Relaxed structures: ScSH

In ScSH, every Sc atom was replaced by Ga, Y or In. Each began in the structure of ScSH, and the atoms and the lattice relaxed within its symmetry.

GaSH (P-6m2), unstable to distortion according to a learned potential, relaxed in r2SCAN (our DFT code):
{"group": "P-6m2", "cell": {"a": 3.405, "c": 3.585}, "sites": [["Ga", "1e", "2/3", "1/3", 0], ["H", "1a", 0, 0, 0], ["S", "1d", "1/3", "2/3", 0.5]]}

GaSH (P-6m2), unstable to distortion according to a learned potential, relaxed in PBEsol (GPAW):
{"group": "P-6m2", "cell": {"a": 3.398, "c": 3.55}, "sites": [["Ga", "1e", "2/3", "1/3", 0], ["H", "1a", 0, 0, 0], ["S", "1d", "1/3", "2/3", 0.5]]}

GaSH (P-6m2), unstable to distortion according to a learned potential, relaxed in LDA (Quantum ESPRESSO):
{"group": "P-6m2", "cell": {"a": 3.361, "c": 3.532}, "sites": [["Ga", "1e", "2/3", "1/3", 0], ["H", "1a", 0, 0, 0], ["S", "1d", "1/3", "2/3", 0.5]]}

InSH (P-6m2), unstable to distortion according to a learned potential, relaxed in r2SCAN (our DFT code):
{"group": "P-6m2", "cell": {"a": 3.632, "c": 3.811}, "sites": [["H", "1a", 0, 0, 0], ["In", "1e", "2/3", "1/3", 0], ["S", "1d", "1/3", "2/3", 0.5]]}

InSH (P-6m2), unstable to distortion according to a learned potential, relaxed in LDA (Quantum ESPRESSO):
{"group": "P-6m2", "cell": {"a": 3.595, "c": 3.74}, "sites": [["H", "1a", 0, 0, 0], ["In", "1e", "2/3", "1/3", 0], ["S", "1d", "1/3", "2/3", 0.5]]}

InSH (P-6m2), held on the lattice of ScSH, relaxed in r2SCAN (our DFT code):
{"group": "P-6m2", "cell": {"a": 3.499, "c": 3.523}, "sites": [["H", "1a", 0, 0, 0], ["In", "1e", "2/3", "1/3", 0], ["S", "1d", "1/3", "2/3", 0.5]]}

InSH (P-6m2), held on the lattice of ScSH, relaxed in LDA (Quantum ESPRESSO):
{"group": "P-6m2", "cell": {"a": 3.432, "c": 3.424}, "sites": [["H", "1a", 0, 0, 0], ["In", "1e", "2/3", "1/3", 0], ["S", "1d", "1/3", "2/3", 0.5]]}
